Relaxed structures from a DFT study of the reaction N-H* + Si2Cl6 → N-Si(SiCl3)Cl2* + HCl (first ligand exchange; SiCl3 = trichlorosilyl) on α-cristobalite SiO2(101) with 4.9 NH2 per nm²

They can include metastable forms and reference structures, such as a clean host or a free molecule. Learned potentials proposed many of the starting structures, and made any amorphous part.

A slab (Cl6H24N8O56Si34), relaxed in r2SCAN+rVV10 with the first 40 atoms held:
128
Lattice="12.8567 0 0 -2.0524 12.6918 0 0 0 27.5" pbc="T T F"
H 7.08 2.814 6
H 3.353 5.987 6
H -0.375 9.16 6
H 8.755 12.333 6
H 1.73 0.184 6.474
H 10.859 3.357 6.474
H 7.132 6.53 6.474
H 3.405 9.703 6.474
O 5.86 1.102 7.332
O 2.133 4.275 7.332
O 11.262 7.448 7.332
O 7.535 10.621 7.332
Si 6.589 2.542 7.355
Si 2.862 5.715 7.355
Si -0.866 8.888 7.355
Si 8.264 12.061 7.355
Si 2.254 0.295 7.843
O 9.267 0.518 7.773
Si 11.383 3.467 7.843
O 5.539 3.691 7.773
Si 7.656 6.64 7.843
O 1.812 6.864 7.773
Si 3.929 9.813 7.843
O 10.941 10.037 7.773
O 0 2.816 7.898
O 9.129 5.989 7.898
O 5.402 9.162 7.898
O 1.675 12.335 7.898
Si 5.232 0.017 8.345
O 2.383 1.84 8.29
Si 1.505 3.19 8.345
O 11.512 5.013 8.29
Si 10.634 6.363 8.345
O 7.785 8.186 8.29
Si 6.907 9.536 8.345
O 4.058 11.358 8.29
O 7.806 2.577 8.414
O 4.078 5.75 8.414
O 0.351 8.923 8.414
O 9.481 12.096 8.414
Si 9.103 1.719 8.85
O 10.408 2.674 8.867
Si 5.38 4.894 8.851
O 6.683 5.848 8.863
Si 1.648 8.065 8.854
O 2.953 9.018 8.866
Si 10.775 11.237 8.851
O -0.774 12.189 8.864
O 5.241 0.63 9.84
O 1.55 3.826 9.831
O 10.666 7.012 9.813
O 6.952 10.174 9.824
O 10.539 10.663 10.339
O 8.896 1.157 10.351
O 5.207 4.325 10.351
O 1.443 7.494 10.356
O 0.238 2.063 11.246
Si 4.66 0.376 11.322
Si 0.948 3.511 11.289
O 9.269 5.347 11.294
Si 10.032 6.773 11.266
O 5.552 8.525 11.297
Si 6.344 9.936 11.296
O 1.836 11.647 11.357
O 9.03 7.97 11.626
O 5.332 11.145 11.643
O 3.645 1.57 11.717
O -0.138 4.665 11.661
Si -1.733 10.806 11.841
Si 9.454 1.327 11.859
Si 5.735 4.519 11.87
Si 2.02 7.641 11.864
O -0.262 10.152 11.901
O 10.93 0.689 11.987
O 3.496 7.022 11.979
O 7.208 3.881 12.061
Si 12.462 1.049 12.349
O 9.576 2.883 12.288
O 5.855 6.07 12.298
O 11.265 6.77 12.323
O -1.603 12.359 12.283
O 5.86 0.415 12.402
O 2.101 3.578 12.419
Si 8.746 4.268 12.386
Si 5.013 7.454 12.39
O 2.08 9.176 12.352
O 7.525 9.943 12.398
Si 1.23 10.556 12.396
Si -0.304 5.895 12.684
Si 3.432 2.735 12.825
O 4.71 3.732 12.836
O 1.033 6.764 12.833
Si 8.83 9.073 12.814
Si 5.124 12.255 12.813
O 8.47 0.543 12.875
O 10.142 10.024 12.859
N 12.537 1.843 13.863
N 9.101 4.953 13.927
N 5.241 8.145 13.924
H 5.069 9.141 14.029
N 1.344 11.205 13.969
H 8.823 5.927 14.062
H 0.899 12.105 14.111
H -0.484 4.084 14.198
H 11.072 5.097 14.243
H 0.602 1.897 14.286
N 3.124 2.028 14.346
N -0.729 5.089 14.253
N 8.581 8.304 14.302
N 4.879 11.519 14.324
H 11.888 1.537 14.576
H 7.628 8.258 14.639
H 3.92 11.406 14.627
H 8.813 4.422 14.741
H 4.862 7.653 14.721
H 1.087 10.582 14.725
H 3.887 1.507 14.759
H 9.268 8.368 15.038
H 2.733 2.645 15.051
H 5.498 11.704 15.096
Cl 3.416 5.527 15.298
Cl -0.917 7.77 15.292
Si -0.193 5.777 15.89
Cl 2.373 8.524 16.019
Cl 0.706 3.732 16.378
Si 1.983 6.535 16.381
Cl 11.201 5.528 17.324
Cl 2.324 6.242 18.37

A slab (Cl6H24N8O56Si34), relaxed in r2SCAN+rVV10 with the first 40 atoms held:
128
Lattice="12.8567 0 0 -2.0524 12.6918 0 0 0 27.5" pbc="T T F"
H 7.08 2.814 6
H 3.353 5.987 6
H -0.375 9.16 6
H 8.755 12.333 6
H 1.73 0.184 6.474
H 10.859 3.357 6.474
H 7.132 6.53 6.474
H 3.405 9.703 6.474
O 5.86 1.102 7.332
O 2.133 4.275 7.332
O 11.262 7.448 7.332
O 7.535 10.621 7.332
Si 6.589 2.542 7.355
Si 2.862 5.715 7.355
Si -0.866 8.888 7.355
Si 8.264 12.061 7.355
Si 2.254 0.295 7.843
O 9.267 0.518 7.773
Si 11.383 3.467 7.843
O 5.539 3.691 7.773
Si 7.656 6.64 7.843
O 1.812 6.864 7.773
Si 3.929 9.813 7.843
O 10.941 10.037 7.773
O 0 2.816 7.898
O 9.129 5.989 7.898
O 5.402 9.162 7.898
O 1.675 12.335 7.898
Si 5.232 0.017 8.345
O 2.383 1.84 8.29
Si 1.505 3.19 8.345
O 11.512 5.013 8.29
Si 10.634 6.363 8.345
O 7.785 8.186 8.29
Si 6.907 9.536 8.345
O 4.058 11.358 8.29
O 7.806 2.577 8.414
O 4.078 5.75 8.414
O 0.351 8.923 8.414
O 9.481 12.096 8.414
Si 5.378 4.894 8.848
Si 10.777 11.239 8.85
Si 9.104 1.718 8.851
O 10.407 2.675 8.865
O 6.681 5.847 8.864
Si 1.649 8.066 8.854
O 2.954 9.017 8.866
O -0.773 12.191 8.864
O 5.249 0.65 9.831
O 1.549 3.836 9.822
O 10.676 6.993 9.828
O 6.935 10.149 9.835
O 8.919 1.135 10.347
O 5.176 4.318 10.34
O 10.549 10.68 10.344
O 1.439 7.506 10.359
O 0.188 2.101 11.238
Si 4.653 0.385 11.305
Si 0.935 3.531 11.274
O 9.203 5.378 11.285
Si 10.005 6.78 11.273
O 5.492 8.545 11.345
Si 6.316 9.938 11.308
O 1.824 11.657 11.295
O -0.127 4.709 11.635
O 9.039 8.013 11.608
O 5.328 11.172 11.628
O 3.628 1.568 11.704
Si -1.738 10.842 11.85
Si 9.444 1.339 11.863
Si 5.705 4.516 11.856
Si 1.986 7.669 11.877
O -0.268 10.19 11.939
O 7.172 3.863 12.029
O 3.444 7.012 12.023
O 10.921 0.716 12.061
O 9.557 2.905 12.246
O 5.826 6.071 12.27
O 2.084 9.211 12.341
O -1.605 12.398 12.285
O 5.839 0.42 12.399
Si 12.46 1.088 12.366
O 2.088 3.57 12.395
Si 8.701 4.274 12.365
O 11.199 6.742 12.382
Si 4.97 7.439 12.412
O 7.497 9.943 12.411
Si 1.243 10.596 12.379
Si -0.331 5.899 12.692
Si 3.416 2.734 12.812
O 4.68 3.744 12.834
O 0.936 6.863 12.841
Si 8.82 9.098 12.812
Si 5.109 12.268 12.809
O 8.445 0.569 12.873
O 10.118 10.071 12.858
N -0.24 1.895 13.883
N 9.043 4.924 13.907
N 1.424 11.298 13.924
N 5.202 8.073 13.973
H -0.443 4.041 14.11
H 8.822 5.904 14.078
H 5.009 9.061 14.113
H 0.916 12.165 14.067
H 0.714 1.89 14.243
N -0.731 5.034 14.242
N 3.115 2.015 14.333
H 11.079 5.008 14.256
N 8.589 8.33 14.297
N 4.865 11.524 14.315
H 12.007 1.56 14.62
H 7.643 8.221 14.637
H 3.906 11.446 14.63
H 3.859 1.422 14.682
H 8.806 4.388 14.731
H 1.248 10.684 14.709
H 4.84 7.541 14.753
H 9.288 8.296 15.022
H 2.858 2.673 15.062
H 5.504 11.68 15.078
Cl 1.955 5.056 15.332
Cl -0.807 9.014 15.259
Si -0.121 5.534 15.924
Cl 2.306 8.428 15.974
Si 0.393 7.784 16.393
Cl 10.646 6.165 16.487
Cl -0.205 3.931 17.233
Cl 0.087 8.162 18.374

A slab (Cl6H24N8O56Si34), relaxed in r2SCAN+rVV10 with the first 40 atoms held:
128
Lattice="12.8567 0 0 -2.0524 12.6918 0 0 0 27.5" pbc="T T F"
H 7.08 2.814 6
H 3.353 5.987 6
H -0.375 9.16 6
H 8.755 12.333 6
H 1.73 0.184 6.474
H 10.859 3.357 6.474
H 7.132 6.53 6.474
H 3.405 9.703 6.474
O 5.86 1.102 7.332
O 2.133 4.275 7.332
O 11.262 7.448 7.332
O 7.535 10.621 7.332
Si 6.589 2.542 7.355
Si 2.862 5.715 7.355
Si -0.866 8.888 7.355
Si 8.264 12.061 7.355
Si 2.254 0.295 7.843
O 9.267 0.518 7.773
Si 11.383 3.467 7.843
O 5.539 3.691 7.773
Si 7.656 6.64 7.843
O 1.812 6.864 7.773
Si 3.929 9.813 7.843
O 10.941 10.037 7.773
O 0 2.816 7.898
O 9.129 5.989 7.898
O 5.402 9.162 7.898
O 1.675 12.335 7.898
Si 5.232 0.017 8.345
O 2.383 1.84 8.29
Si 1.505 3.19 8.345
O 11.512 5.013 8.29
Si 10.634 6.363 8.345
O 7.785 8.186 8.29
Si 6.907 9.536 8.345
O 4.058 11.358 8.29
O 7.806 2.577 8.414
O 4.078 5.75 8.414
O 0.351 8.923 8.414
O 9.481 12.096 8.414
Si 1.65 8.068 8.845
Si 9.106 1.719 8.854
O 10.408 2.676 8.865
Si 5.379 4.894 8.851
O 6.682 5.848 8.863
O 2.953 9.02 8.865
Si 10.776 11.237 8.851
O -0.774 12.189 8.864
O 5.247 0.627 9.84
O 1.532 3.828 9.829
O 10.66 7.007 9.818
O 6.941 10.165 9.827
O 5.195 4.325 10.349
O 1.445 7.491 10.339
O 10.548 10.665 10.343
O 8.928 1.157 10.361
Si 4.656 0.384 11.321
O 0.222 2.08 11.271
Si 0.94 3.525 11.294
O 9.237 5.358 11.295
Si 10.017 6.773 11.271
O 5.532 8.545 11.341
Si 6.333 9.949 11.303
O 1.811 11.668 11.36
O 9.022 7.981 11.625
O 5.332 11.17 11.633
O 3.65 1.589 11.699
O -0.135 4.681 11.681
Si 2.022 7.653 11.841
Si -1.729 10.812 11.847
Si 9.459 1.344 11.879
Si 5.729 4.525 11.865
O -0.259 10.154 11.922
O 7.194 3.869 12.047
O 3.484 7.002 11.97
O 10.934 0.715 12.065
O 9.567 2.903 12.296
O 5.861 6.08 12.281
O 11.236 6.761 12.34
O 2.119 9.195 12.307
O -1.599 12.364 12.287
O 5.847 0.42 12.411
Si 12.478 1.062 12.387
O 2.111 3.588 12.4
Si 8.723 4.28 12.394
Si 4.993 7.443 12.4
O 7.523 9.964 12.395
Si 1.242 10.554 12.394
Si -0.308 5.917 12.696
Si 3.436 2.748 12.809
O 4.698 3.762 12.846
O 0.997 6.837 12.803
Si 8.824 9.087 12.809
Si 5.119 12.267 12.814
O 8.458 0.562 12.881
O 10.14 10.033 12.865
N -0.221 1.829 13.916
N 9.034 4.968 13.933
N 5.174 8.09 13.962
N 1.384 11.154 13.986
H 8.774 5.946 14.063
H 5.003 9.085 14.083
H 0.828 11.973 14.205
H 0.735 1.84 14.266
N 3.147 2 14.321
H -0.372 4.213 14.312
N -0.639 5.208 14.317
N 8.56 8.321 14.3
N 4.876 11.515 14.319
H 11.184 5.203 14.402
H 3.855 1.333 14.603
H 12.029 1.484 14.65
H 7.596 8.257 14.605
H 3.916 11.416 14.627
H 8.747 4.44 14.747
H 4.775 7.584 14.741
H 1.279 10.472 14.728
H 2.971 2.628 15.097
H 9.201 8.455 15.066
H 5.498 11.696 15.09
Cl 1.99 5.126 15.345
Cl -0.89 7.852 15.269
Si 0.124 6.057 15.885
Cl 2.538 8.664 16.476
Cl 11.844 4.878 17.178
Si 1.29 7.34 17.488
Cl 2.49 6.243 18.738
Cl 0.074 8.477 18.686

A slab (Cl6H24N8O56Si34), relaxed in r2SCAN+rVV10 with the first 40 atoms held:
128
Lattice="12.8567 0 0 -2.0524 12.6918 0 0 0 27.5" pbc="T T F"
H 7.08 2.814 6
H 3.353 5.987 6
H -0.375 9.16 6
H 8.755 12.333 6
H 1.73 0.184 6.474
H 10.859 3.357 6.474
H 7.132 6.53 6.474
H 3.405 9.703 6.474
O 5.86 1.102 7.332
O 2.133 4.275 7.332
O 11.262 7.448 7.332
O 7.535 10.621 7.332
Si 6.589 2.542 7.355
Si 2.862 5.715 7.355
Si -0.866 8.888 7.355
Si 8.264 12.061 7.355
Si 2.254 0.294 7.843
O 9.266 0.518 7.774
Si 11.383 3.467 7.843
O 5.539 3.691 7.774
Si 7.656 6.64 7.843
O 1.812 6.864 7.774
Si 3.929 9.813 7.843
O 10.942 10.037 7.774
O 0 2.816 7.898
O 9.129 5.989 7.898
O 5.402 9.162 7.898
O 1.675 12.335 7.898
Si 5.232 0.017 8.345
O 2.383 1.84 8.29
Si 1.505 3.19 8.345
O 11.512 5.013 8.29
Si 10.634 6.363 8.345
O 7.785 8.186 8.29
Si 6.907 9.536 8.345
O 4.058 11.358 8.29
O 7.806 2.577 8.414
O 4.078 5.75 8.414
O 0.351 8.923 8.414
O 9.48 12.096 8.414
Si 9.101 1.719 8.849
Si 1.651 8.068 8.847
O 10.409 2.671 8.867
Si 5.376 4.892 8.853
O 6.681 5.845 8.865
O 2.954 9.021 8.864
Si 10.778 11.238 8.851
O -0.775 12.194 8.866
O 5.266 0.656 9.824
O 1.52 3.814 9.835
O 10.674 6.992 9.828
O 6.947 10.168 9.826
O 8.877 1.148 10.343
O 1.456 7.499 10.342
O 10.583 10.664 10.35
O 5.177 4.325 10.353
Si 4.67 0.41 11.298
O 0.155 2.154 11.347
Si 0.934 3.572 11.315
O 9.303 5.331 11.325
Si 10.063 6.759 11.298
O 5.58 8.506 11.327
Si 6.35 9.928 11.302
O 1.843 11.682 11.317
O 9.037 7.955 11.634
O 5.322 11.123 11.647
O 3.646 1.606 11.658
O -0.096 4.756 11.699
Si 9.461 1.299 11.841
Si 2.031 7.667 11.844
O 10.935 0.646 11.92
Si 5.75 4.488 11.858
Si -1.701 10.815 11.855
O 7.224 3.839 11.972
O 3.501 7.017 11.97
O -0.225 10.18 11.976
O 9.591 2.85 12.291
O 5.862 6.037 12.307
O 2.14 9.216 12.299
O -1.595 12.369 12.303
O 5.87 0.429 12.38
Si 12.443 1.037 12.37
O 2.135 3.597 12.395
Si 8.746 4.233 12.378
O 11.256 6.795 12.391
Si 5.019 7.42 12.39
O 7.547 9.953 12.388
Si 1.294 10.595 12.386
Si 3.451 2.739 12.806
Si -0.29 5.939 12.797
O 1.026 6.871 12.826
Si 8.848 9.076 12.799
Si 5.12 12.251 12.801
O 8.483 0.516 12.866
O 4.758 3.696 12.867
O 10.166 10.022 12.863
N 8.978 4.877 13.941
N 5.226 8.083 13.948
N 1.507 11.271 13.937
N -0.267 1.648 13.967
H 8.79 5.867 14.081
H 5.027 9.073 14.071
H 1.331 12.266 14.052
H 12.067 2.496 14.157
N 3.201 2.021 14.33
N 8.604 8.336 14.31
N 4.869 11.52 14.317
N -0.567 5.354 14.39
H 11.331 5.028 14.512
H 2.237 1.948 14.632
H 7.642 8.258 14.619
H 3.9 11.418 14.597
H 12.41 0.985 14.709
H 8.646 4.349 14.735
H 0.085 4.656 14.724
H 4.871 7.565 14.739
H 1.149 10.763 14.733
H 3.813 2.252 15.096
H 9.239 8.513 15.072
Cl -0.547 8.617 15.126
H 5.46 11.77 15.094
Cl 2.162 6.642 15.793
Si 0.467 7.515 16.504
Cl 10.006 6.138 16.96
Cl -0.292 4.019 17.362
Si -0.918 5.954 17.584
Cl 1.082 8.858 17.93
Cl -0.889 6.34 19.589

A slab (Cl5H23N8O56Si34), relaxed in r2SCAN+rVV10 with the first 40 atoms held:
126
Lattice="12.8567 0 0 -2.0524 12.6918 0 0 0 27.5" pbc="T T F"
H 7.08 2.814 6
H 3.353 5.987 6
H -0.375 9.16 6
H 8.755 12.333 6
H 1.73 0.184 6.474
H 10.859 3.357 6.474
H 7.132 6.53 6.474
H 3.405 9.703 6.474
O 5.86 1.102 7.332
O 2.133 4.275 7.332
O 11.262 7.448 7.332
O 7.535 10.621 7.332
Si 6.589 2.542 7.355
Si 2.862 5.715 7.355
Si -0.866 8.888 7.355
Si 8.264 12.061 7.355
Si 2.254 0.295 7.843
O 9.267 0.518 7.773
Si 11.383 3.467 7.843
O 5.539 3.691 7.773
Si 7.656 6.64 7.843
O 1.812 6.864 7.773
Si 3.929 9.813 7.843
O 10.941 10.037 7.773
O 0 2.816 7.898
O 9.129 5.989 7.898
O 5.402 9.162 7.898
O 1.675 12.335 7.898
Si 5.232 0.017 8.345
O 2.383 1.84 8.29
Si 1.505 3.19 8.345
O 11.512 5.013 8.29
Si 10.634 6.363 8.345
O 7.785 8.186 8.29
Si 6.907 9.536 8.345
O 4.058 11.358 8.29
O 7.806 2.577 8.414
O 4.078 5.75 8.414
O 0.351 8.923 8.414
O 9.481 12.096 8.414
Si 9.103 1.719 8.851
O 10.408 2.674 8.866
Si 5.378 4.892 8.853
O 6.681 5.847 8.865
Si 1.649 8.065 8.855
O 2.954 9.017 8.865
Si 10.778 11.238 8.851
O -0.775 12.193 8.865
O 5.275 0.661 9.818
O 1.522 3.822 9.83
O 10.658 7.015 9.813
O 6.937 10.171 9.825
O 10.576 10.668 10.35
O 8.895 1.156 10.351
O 5.191 4.327 10.357
O 1.451 7.508 10.363
Si 4.651 0.439 11.283
Si 0.929 3.598 11.309
O 9.28 5.373 11.329
Si 10.036 6.802 11.278
O 5.534 8.548 11.336
Si 6.322 9.961 11.297
O 1.806 11.72 11.303
O 0.122 2.198 11.352
O 3.639 1.655 11.599
O 9.013 7.998 11.612
O 5.309 11.173 11.622
O -0.085 4.811 11.664
Si 9.451 1.33 11.86
Si 5.736 4.514 11.87
Si 2.01 7.708 11.872
Si -1.725 10.846 11.859
O 10.92 0.679 11.991
O 7.214 3.885 12.034
O 3.472 7.051 12.024
O -0.251 10.209 11.997
O 9.581 2.889 12.283
O 5.838 6.071 12.292
O 11.253 6.849 12.341
O 2.116 9.261 12.295
O -1.617 12.402 12.287
O 5.84 0.459 12.377
Si 12.44 1.081 12.395
O 2.123 3.617 12.393
Si 8.747 4.273 12.393
Si 5.001 7.453 12.405
O 7.515 9.984 12.387
Si 1.268 10.642 12.388
Si 3.441 2.75 12.784
Si -0.308 5.982 12.756
Si 8.819 9.108 12.789
Si 5.095 12.284 12.791
O 8.447 0.563 12.873
O 4.735 3.725 12.87
O 0.998 6.926 12.885
O 10.127 10.065 12.864
N 1.502 11.333 13.924
N -0.191 1.709 13.968
N 9.045 4.925 13.951
N 5.254 8.099 13.963
H 1.351 12.334 14.032
H 12.415 2.678 14.125
H 8.819 5.909 14.091
H 5.067 9.09 14.1
N 3.214 1.951 14.274
N -0.654 5.317 14.306
N 8.576 8.33 14.285
N 4.843 11.522 14.294
H 11.201 5.088 14.376
H 2.241 1.862 14.548
H 7.599 8.223 14.544
H 3.865 11.409 14.545
H 8.73 4.391 14.75
H 1.163 10.838 14.735
H 12.371 1.149 14.755
H 4.908 7.572 14.752
H 3.773 2.248 15.059
H 9.14 8.598 15.076
H 5.392 11.813 15.087
Cl -0.895 8.992 15.362
Si 0.121 5.575 15.781
Cl 2.33 8.48 15.846
Cl 1.981 4.724 15.851
Si 0.461 7.823 16.358
Cl 11.796 4.746 17.24
Cl 0.225 8.118 18.365

A slab (Cl5H23N8O56Si34), relaxed in r2SCAN+rVV10 with the first 40 atoms held:
126
Lattice="12.8567 0 0 -2.0524 12.6918 0 0 0 27.5" pbc="T T F"
H 7.08 2.814 6
H 3.353 5.987 6
H -0.375 9.16 6
H 8.755 12.333 6
H 1.73 0.184 6.474
H 10.859 3.357 6.474
H 7.132 6.53 6.474
H 3.405 9.703 6.474
O 5.86 1.102 7.332
O 2.133 4.275 7.332
O 11.262 7.448 7.332
O 7.535 10.621 7.332
Si 6.589 2.542 7.355
Si 2.862 5.715 7.355
Si -0.866 8.888 7.355
Si 8.264 12.061 7.355
Si 2.254 0.295 7.843
O 9.267 0.518 7.773
Si 11.383 3.467 7.843
O 5.539 3.691 7.773
Si 7.656 6.64 7.843
O 1.812 6.864 7.773
Si 3.929 9.813 7.843
O 10.941 10.037 7.773
O 0 2.816 7.898
O 9.129 5.989 7.898
O 5.402 9.162 7.898
O 1.675 12.335 7.898
Si 5.232 0.017 8.345
O 2.383 1.84 8.29
Si 1.505 3.19 8.345
O 11.512 5.013 8.29
Si 10.634 6.363 8.345
O 7.785 8.186 8.29
Si 6.907 9.536 8.345
O 4.058 11.358 8.29
O 7.806 2.577 8.414
O 4.078 5.75 8.414
O 0.351 8.923 8.414
O 9.481 12.096 8.414
Si 1.649 8.067 8.85
Si 9.103 1.719 8.85
O 10.408 2.674 8.866
Si 5.378 4.892 8.855
O 6.681 5.847 8.864
O 2.954 9.019 8.865
Si 10.779 11.238 8.851
O -0.775 12.194 8.865
O 5.257 0.658 9.822
O 1.53 3.823 9.827
O 10.66 7.006 9.819
O 6.938 10.166 9.827
O 8.895 1.153 10.349
O 10.585 10.663 10.349
O 5.194 4.331 10.361
O 1.447 7.506 10.352
Si 4.647 0.442 11.295
O 0.126 2.195 11.343
Si 0.924 3.6 11.299
O 9.26 5.374 11.329
Si 10.03 6.796 11.282
O 5.527 8.548 11.343
Si 6.322 9.957 11.3
O 1.802 11.723 11.328
O 3.634 1.654 11.632
O -0.099 4.811 11.632
O 9.018 8.003 11.61
O 5.313 11.175 11.622
Si 9.455 1.331 11.856
Si 5.731 4.521 11.878
Si 2.004 7.698 11.859
Si -1.721 10.843 11.86
O 10.924 0.68 11.985
O 3.465 7.035 12.008
O -0.249 10.203 12.014
O 7.205 3.884 12.051
O 9.579 2.89 12.274
O 5.835 6.077 12.301
O 2.121 9.249 12.291
O -1.61 12.401 12.278
O 5.845 0.461 12.378
Si 12.446 1.079 12.387
O 2.113 3.631 12.389
Si 8.741 4.271 12.396
O 11.234 6.824 12.363
Si 4.985 7.454 12.407
O 7.512 9.976 12.394
Si 1.273 10.628 12.4
Si -0.311 5.965 12.744
Si 3.427 2.767 12.8
Si 8.822 9.108 12.792
Si 5.101 12.287 12.79
O 8.453 0.564 12.871
O 4.722 3.74 12.878
O 0.981 6.923 12.856
O 10.128 10.068 12.864
N 1.516 11.291 13.95
N -0.183 1.702 13.961
N 9.053 4.914 13.956
N 5.202 8.108 13.966
H 12.416 2.667 14.127
H 8.841 5.901 14.098
H 5.037 9.104 14.09
H 1.351 12.286 14.081
N 3.183 2.006 14.306
H 11.232 4.999 14.343
N -0.625 5.243 14.279
N 8.592 8.33 14.289
N 4.854 11.528 14.295
H 2.205 1.884 14.551
H 7.624 8.225 14.574
H 3.879 11.419 14.555
H 12.39 1.136 14.748
H 8.721 4.384 14.751
H 4.832 7.598 14.756
H 1.197 10.774 14.756
H 3.706 2.345 15.099
H 9.184 8.57 15.069
H 5.415 11.812 15.083
Cl -0.691 8.891 15.394
Cl 2.168 5.527 15.58
Si 0.138 5.45 15.768
Si -0.616 7.402 16.8
Cl -0.366 3.898 17.018
Cl 10.319 7.092 17.448
Cl 0.516 8.029 18.377

A slab (Cl5H23N8O56Si34), relaxed in r2SCAN+rVV10 with the first 40 atoms held:
126
Lattice="12.8567 0 0 -2.0524 12.6918 0 0 0 27.5" pbc="T T F"
H 7.08 2.814 6
H 3.353 5.987 6
H -0.375 9.16 6
H 8.755 12.333 6
H 1.73 0.184 6.474
H 10.859 3.357 6.474
H 7.132 6.53 6.474
H 3.405 9.703 6.474
O 5.86 1.102 7.332
O 2.133 4.275 7.332
O 11.262 7.448 7.332
O 7.535 10.621 7.332
Si 6.589 2.542 7.355
Si 2.862 5.715 7.355
Si -0.866 8.888 7.355
Si 8.264 12.061 7.355
Si 2.254 0.295 7.843
O 9.267 0.518 7.773
Si 11.383 3.467 7.843
O 5.539 3.691 7.773
Si 7.656 6.64 7.843
O 1.812 6.864 7.773
Si 3.929 9.813 7.843
O 10.941 10.037 7.773
O 0 2.816 7.898
O 9.129 5.989 7.898
O 5.402 9.162 7.898
O 1.675 12.335 7.898
Si 5.232 0.017 8.345
O 2.383 1.84 8.29
Si 1.505 3.19 8.345
O 11.512 5.013 8.29
Si 10.634 6.363 8.345
O 7.785 8.186 8.29
Si 6.907 9.536 8.345
O 4.058 11.358 8.29
O 7.806 2.577 8.414
O 4.078 5.75 8.414
O 0.351 8.923 8.414
O 9.481 12.096 8.414
Si 9.103 1.719 8.85
O 10.408 2.674 8.866
Si 5.378 4.893 8.853
O 6.682 5.846 8.865
Si 1.649 8.065 8.855
O 2.954 9.018 8.865
Si 10.777 11.237 8.851
O -0.775 12.193 8.865
O 5.272 0.655 9.822
O 1.519 3.825 9.83
O 10.662 7.019 9.81
O 6.945 10.174 9.824
O 8.897 1.151 10.348
O 10.569 10.665 10.346
O 5.19 4.331 10.358
O 1.451 7.504 10.363
Si 4.658 0.423 11.29
Si 0.933 3.593 11.311
O 9.31 5.366 11.336
Si 10.054 6.802 11.279
O 5.56 8.526 11.317
Si 6.336 9.947 11.296
O 1.82 11.701 11.314
O 0.138 2.186 11.35
O 3.637 1.629 11.619
O 9.023 7.989 11.618
O 5.316 11.152 11.632
O -0.087 4.795 11.682
Si 9.462 1.319 11.854
Si 5.743 4.507 11.87
Si 2.02 7.696 11.869
Si -1.723 10.833 11.853
O 10.932 0.67 11.979
O 7.227 3.886 12.014
O 3.487 7.051 12.008
O -0.25 10.189 11.973
O 9.589 2.877 12.28
O 5.837 6.057 12.316
O 11.282 6.864 12.329
O 2.117 9.248 12.3
O -1.606 12.389 12.283
O 5.848 0.441 12.383
Si 12.452 1.069 12.391
O 2.137 3.617 12.386
Si 8.759 4.263 12.386
Si 5.014 7.452 12.401
O 7.525 9.971 12.391
Si 1.261 10.623 12.385
Si 3.444 2.74 12.789
Si -0.297 5.979 12.765
Si 8.83 9.098 12.796
Si 5.107 12.271 12.795
O 8.46 0.548 12.867
O 4.754 3.695 12.864
O 1.023 6.901 12.887
O 10.14 10.052 12.866
N 5.267 8.132 13.943
N 1.45 11.306 13.935
N -0.181 1.693 13.964
N 9.05 4.903 13.951
H 1.309 12.309 14.033
H -0.428 2.66 14.137
H 8.824 5.886 14.097
H 5.079 9.125 14.058
N 3.196 1.975 14.292
H 11.17 5.014 14.265
N -0.694 5.308 14.3
N 8.595 8.329 14.295
N 4.859 11.524 14.305
H 2.222 1.89 14.564
H 7.629 8.235 14.589
H 3.89 11.43 14.589
H 8.724 4.365 14.742
H 4.912 7.625 14.741
H 1.04 10.826 14.723
H 12.398 1.128 14.753
H 3.763 2.256 15.076
H 9.212 8.524 15.067
H 5.452 11.766 15.082
Cl 3.369 5.411 15.236
Cl 2.117 8.447 15.706
Si -0.209 5.626 15.877
Si 1.938 6.48 16.222
Cl 11.401 6.971 16.827
Cl -0.306 3.889 16.98
Cl 2.297 6.337 18.228
